Relaxed surfaces of ReRh2Mn (P4/mmm)

Miller indices refer to the conventional cell with roughly a = 2.7 Å, c = 7.5 Å. A slab's termination, or an adsorbate's site, needn't be the most stable one. Unless it was free, the lattice is the bulk crystal's, which may come from another functional.

A (001) slab (2 Mn, 2 Re and 4 Rh atoms), relaxed in RPBE with the first 4 atoms held:
8
Lattice="3.8996 0 0 0 3.8996 0 0 0 20.1753" pbc="T T F"
Mn 0 0 6.1
Mn 1.95 1.95 6.1
Rh 1.95 0 7.925
Rh 0 1.95 7.925
Re 0 0 9.841
Re 1.95 1.95 9.841
Rh 1.95 0 11.613
Rh 0 1.95 11.613

A (001) slab with N added as an adsorbate (4 Mn, 1 N, 4 Re and 8 Rh atoms), relaxed in RPBE with the first 8 atoms held:
17
Lattice="3.8996 3.8996 0 -3.8996 3.8996 0 0 0 20.1753" pbc="T T F"
Rh 0 1.95 6.099
Rh -1.95 3.9 6.099
Rh 1.95 3.9 6.099
Rh 0 5.849 6.099
Re 0 0 7.88
Re -1.95 1.95 7.88
Re 1.95 1.95 7.88
Re 0 3.9 7.88
Rh 0 1.95 9.753
Rh -1.95 3.9 9.776
Rh 1.95 3.9 9.776
Rh 0 5.849 9.842
Mn 0 3.908 11.659
Mn -1.941 5.849 11.659
Mn 1.941 5.849 11.659
Mn 0 7.791 11.659
N 0 1.95 12.024

A (001) slab with O added as an adsorbate (4 Mn, 1 O, 4 Re and 8 Rh atoms), relaxed in RPBE with the first 8 atoms held:
17
Lattice="3.8996 3.8996 0 -3.8996 3.8996 0 0 0 20.1753" pbc="T T F"
Rh 0 1.95 6.099
Rh -1.95 3.9 6.099
Rh 1.95 3.9 6.099
Rh 0 5.849 6.099
Re 0 0 7.88
Re -1.95 1.95 7.88
Re 1.95 1.95 7.88
Re 0 3.9 7.88
Rh 0 1.95 9.703
Rh -1.95 3.9 9.786
Rh 1.95 3.9 9.786
Rh 0 5.849 9.881
Mn 0 0.043 11.667
Mn -1.907 1.95 11.667
Mn 1.907 1.95 11.667
Mn 0 3.857 11.667
O 0 1.95 12.492
